Relaxed structures from a DFT study of interstitial B in C (Fd-3m)

They can include metastable forms, forms that only their symmetry keeps from distorting, and reference structures, such as a clean host or a free molecule. Many lattices were held, and may come from another functional. Learned potentials proposed many of the starting structures, and made any amorphous part.

A supercell with the defect (1 B and 216 C atoms, charge +1), relaxed in r2SCAN:
217
Lattice="0 0 10.6793 0 -10.6793 0 10.6793 0 0" pbc="T T T"
C 4.007 -10.273 0.415
C 0.442 -10.238 0.442
C 7.566 -10.235 0.442
C 2.229 -8.459 0.443
C 5.78 -8.459 0.45
C 9.343 -8.454 0.443
C 0.433 -6.672 0.432
C 3.99 -6.669 0.447
C 7.562 -6.675 0.446
C 2.219 -4.85 0.406
C 5.785 -4.893 0.445
C 9.338 -4.893 0.44
C 0.436 -3.107 0.436
C 4.007 -3.106 0.434
C 7.565 -3.116 0.443
C 2.221 -1.346 0.433
C 5.791 -1.342 0.439
C 9.341 -1.334 0.442
C 3.104 -9.429 1.284
C 6.679 -9.35 1.337
C 10.233 -9.346 1.332
C 1.327 -7.551 1.327
C 8.453 -7.565 1.334
C 6.672 -5.785 1.336
C 10.224 -5.777 1.331
C 3.105 -5.705 1.278
C 1.324 -3.983 1.323
C 4.903 -3.985 1.326
C 8.451 -4.004 1.332
C 3.114 -2.226 1.327
C 6.681 -2.224 1.332
C 10.224 -2.226 1.33
C 1.323 -0.471 1.323
C 4.903 -0.465 1.327
C 8.454 -0.445 1.333
C 4.877 -7.571 1.353
C 2.122 -6.491 2.12
C 2.208 -10.289 2.208
C 5.815 -10.274 2.223
C 9.341 -10.237 2.224
C 4.052 -8.641 2.179
C 0.444 -8.459 2.229
C 7.565 -8.455 2.225
C 5.782 -6.67 2.24
C 9.342 -6.674 2.222
C 0.407 -4.851 2.218
C 7.566 -4.893 2.225
C 4.017 -4.849 2.212
C 2.22 -3.105 2.22
C 5.795 -3.106 2.222
C 9.333 -3.108 2.223
C 0.433 -1.346 2.22
C 4.009 -1.347 2.221
C 7.573 -1.34 2.224
C 1.283 -9.43 3.105
C 4.947 -9.43 3.125
C 8.454 -9.345 3.115
C 3.114 -8.2 3.116
C 6.675 -7.565 3.117
C 10.234 -7.565 3.113
B 3.112 -6.879 3.116
C 8.454 -5.785 3.115
C 1.279 -5.706 3.106
C 4.951 -5.706 3.124
C 3.115 -3.981 3.115
C 6.695 -3.984 3.117
C 10.214 -3.984 3.113
C 1.327 -2.226 3.114
C 4.902 -2.226 3.115
C 8.454 -2.223 3.115
C 3.115 -0.473 3.115
C 6.693 -0.464 3.116
C 10.216 -0.463 3.114
C 0.414 -10.274 4.007
C 4.022 -10.289 4.022
C 7.568 -10.237 4.006
C 5.787 -8.459 4
C 9.344 -8.455 4.005
C 0.448 -6.67 3.99
C 7.567 -6.674 4.007
C 5.823 -4.851 4.01
C 9.343 -4.893 4.004
C 2.213 -4.849 4.017
C 0.434 -3.106 4.007
C 4.01 -3.105 4.01
C 7.576 -3.108 4.006
C 2.221 -1.347 4.009
C 5.797 -1.347 4.009
C 9.336 -1.34 4.005
C 2.178 -8.644 4.053
C 4.109 -6.492 4.107
C 3.125 -9.43 4.947
C 10.23 -9.35 4.893
C 6.676 -9.346 4.898
C 1.353 -7.572 4.877
C 4.902 -7.551 4.902
C 8.456 -7.565 4.896
C 6.685 -5.777 4.899
C 10.237 -5.785 4.894
C 1.326 -3.985 4.903
C 4.906 -3.983 4.906
C 8.458 -4.004 4.897
C 3.115 -2.226 4.902
C 6.684 -2.226 4.9
C 10.228 -2.224 4.898
C 1.327 -0.465 4.903
C 4.907 -0.472 4.907
C 8.455 -0.445 4.897
C 3.123 -5.707 4.95
C 2.223 -10.274 5.816
C 5.788 -10.239 5.788
C 9.343 -10.235 5.787
C 0.45 -8.459 5.78
C 4 -8.459 5.786
C 7.566 -8.454 5.787
C 2.24 -6.67 5.782
C 5.797 -6.673 5.796
C 9.347 -6.675 5.784
C 0.445 -4.893 5.784
C 4.011 -4.851 5.822
C 7.571 -4.893 5.789
C 2.223 -3.106 5.795
C 5.793 -3.107 5.793
C 9.344 -3.116 5.787
C 0.439 -1.342 5.791
C 4.009 -1.347 5.797
C 7.568 -1.334 5.788
C 1.336 -9.351 6.679
C 4.898 -9.346 6.676
C 8.455 -9.345 6.676
C 3.117 -7.566 6.675
C 6.68 -7.563 6.68
C 10.238 -7.565 6.671
C 1.336 -5.785 6.672
C 4.899 -5.778 6.685
C 8.458 -5.784 6.676
C 3.116 -3.985 6.695
C 6.679 -4.004 6.679
C 10.233 -4.005 6.676
C 1.332 -2.224 6.681
C 4.9 -2.226 6.684
C 8.455 -2.225 6.677
C 3.116 -0.464 6.693
C 6.678 -0.445 6.678
C 10.232 -0.445 6.677
C 0.442 -10.235 7.566
C 4.006 -10.237 7.568
C 7.566 -10.234 7.566
C 2.225 -8.455 7.565
C 5.787 -8.454 7.566
C 9.346 -8.455 7.563
C 0.446 -6.675 7.562
C 4.007 -6.674 7.567
C 7.568 -6.675 7.568
C 2.226 -4.893 7.566
C 5.789 -4.893 7.57
C 9.345 -4.895 7.564
C 0.443 -3.116 7.565
C 4.007 -3.108 7.576
C 7.567 -3.114 7.566
C 2.224 -1.34 7.573
C 5.788 -1.334 7.568
C 9.344 -1.335 7.565
C 3.115 -9.345 8.455
C 6.676 -9.345 8.455
C 10.233 -9.345 8.454
C 1.334 -7.565 8.453
C 4.896 -7.565 8.456
C 8.454 -7.564 8.455
C 3.115 -5.785 8.454
C 6.676 -5.784 8.458
C 10.232 -5.784 8.451
C 1.332 -4.004 8.451
C 4.897 -4.004 8.458
C 8.454 -4.005 8.454
C 3.114 -2.223 8.454
C 6.676 -2.225 8.456
C 10.232 -2.225 8.454
C 1.332 -0.445 8.455
C 4.897 -0.445 8.455
C 8.454 -0.445 8.455
C 2.224 -10.237 9.341
C 5.788 -10.235 9.343
C 9.343 -10.234 9.343
C 0.443 -8.454 9.342
C 4.005 -8.455 9.344
C 7.564 -8.455 9.345
C 2.223 -6.674 9.342
C 5.784 -6.675 9.347
C 9.341 -6.675 9.341
C 0.44 -4.893 9.338
C 4.004 -4.893 9.342
C 7.564 -4.895 9.344
C 2.223 -3.108 9.332
C 5.787 -3.116 9.344
C 9.343 -3.114 9.342
C 0.442 -1.334 9.341
C 4.006 -1.34 9.336
C 7.565 -1.335 9.343
C 4.893 -9.35 10.23
C 1.332 -9.346 10.233
C 8.454 -9.345 10.233
C 3.113 -7.565 10.234
C 6.671 -7.565 10.238
C 10.228 -7.562 10.228
C 1.331 -5.777 10.224
C 4.894 -5.785 10.237
C 8.451 -5.784 10.233
C 3.113 -3.984 10.213
C 6.675 -4.005 10.233
C 10.23 -4.004 10.23
C 1.33 -2.225 10.225
C 4.898 -2.224 10.228
C 8.453 -2.225 10.232
C 3.113 -0.463 10.217
C 6.677 -0.445 10.232
C 10.231 -0.445 10.231
